Relaxed point defects in Rb3Au3I8 (C2/c)

Each is one defect in a periodic cell, named by the atoms that it adds and removes. Nearby atoms may have rearranged, and its site needn't be the most stable one. Unless it was free, the lattice is the bulk crystal's, which may come from another functional.

One interstitial Rb atom (Au18I48Rb19, charge +1), relaxed in r2SCAN+rVV10:
85
Lattice="13.1584 0 -0.4208 6.5792 12.4517 -0.2104 -2.9811 0 19.883" pbc="T T T"
I 8.692 4.518 0.942
I 5.154 6.104 0.859
I 15.351 8.643 0.944
I 12.041 10.351 0.91
Rb 8.695 0.059 0.957
I 12.02 2.038 1.027
Rb 8.716 8.415 1.099
I 2.292 0.329 1.261
Rb 2.069 4.124 1.394
I 12.259 6.117 2.121
I 5.673 10.228 2.151
I 5.879 1.884 2.499
Au 11.278 12.399 3.519
Au 4.369 8.487 3.574
Au 11.278 4.339 3.707
I 7.369 6.45 3.882
I 15.57 11.26 4.139
Rb 13.115 8.91 4.196
Rb 12.239 0.37 4.544
I 9.767 10.571 4.574
I 1.958 2.425 4.69
I 2.901 6.808 4.933
I 9.637 2.902 5.062
Rb 5.198 4.082 5.267
Au 6.57 8.29 5.494
Au 13.682 4.14 5.575
Rb 10.142 7.065 5.61
Au 7.353 0.169 5.808
I 6.158 10.172 7.196
I 12.844 5.88 7.312
I 6.181 1.638 7.577
I 12.902 10.127 7.851
Rb 2.974 0.058 8.03
I 9.641 0.079 8.203
I 3.086 4.348 8.341
I 6.498 6.039 8.251
Rb 3.247 8.238 8.335
I -0.198 1.865 8.457
I 9.385 8.89 8.518
Rb 9.814 3.761 8.575
Au 11.797 8.341 9.521
Au 5.338 4.13 9.757
Au 5.348 12.357 9.768
I 14.128 8.016 10.755
Rb 14.041 12.41 10.924
I 7.668 12.091 11.029
I 10.773 6.416 11.087
I 4.223 2.188 11.236
I 7.51 3.971 11.286
I 4.262 10.468 11.322
Rb 0.997 4.144 11.403
Rb 7.478 8.206 11.523
I 11.092 2.378 11.991
I 11.118 10.624 12.096
I 4.363 6.498 12.158
Au 9.869 4.152 13.457
Au 3.356 0.015 13.69
Au 3.199 8.275 13.652
I 13.823 5.785 14.235
Rb 17.386 12.252 14.27
I 7.229 1.629 14.435
I 14.714 9.934 14.363
Rb 11.102 8.04 14.545
Rb 4.521 3.96 14.649
I 7.107 10.112 14.589
I 1.725 1.731 14.738
I 8.29 5.844 14.655
Au 12.156 4.146 15.355
Au 12.212 12.424 15.427
Au 5.471 8.392 15.639
I 10.875 2.45 16.839
I 11.001 10.689 16.933
I 4.219 6.622 17.056
Rb 14.425 8.58 17.731
Rb 7.854 12.379 17.738
I 14.493 12.383 17.749
Rb 7.884 4.223 17.924
I 4.588 2.217 18.021
I 11.256 6.387 17.964
I 7.835 8.049 18.021
I 4.579 10.594 18.109
I 1.144 3.671 18.211
Au 10.154 0.113 19.405
Au 10.129 8.354 19.375
Au 3.427 4.13 19.476
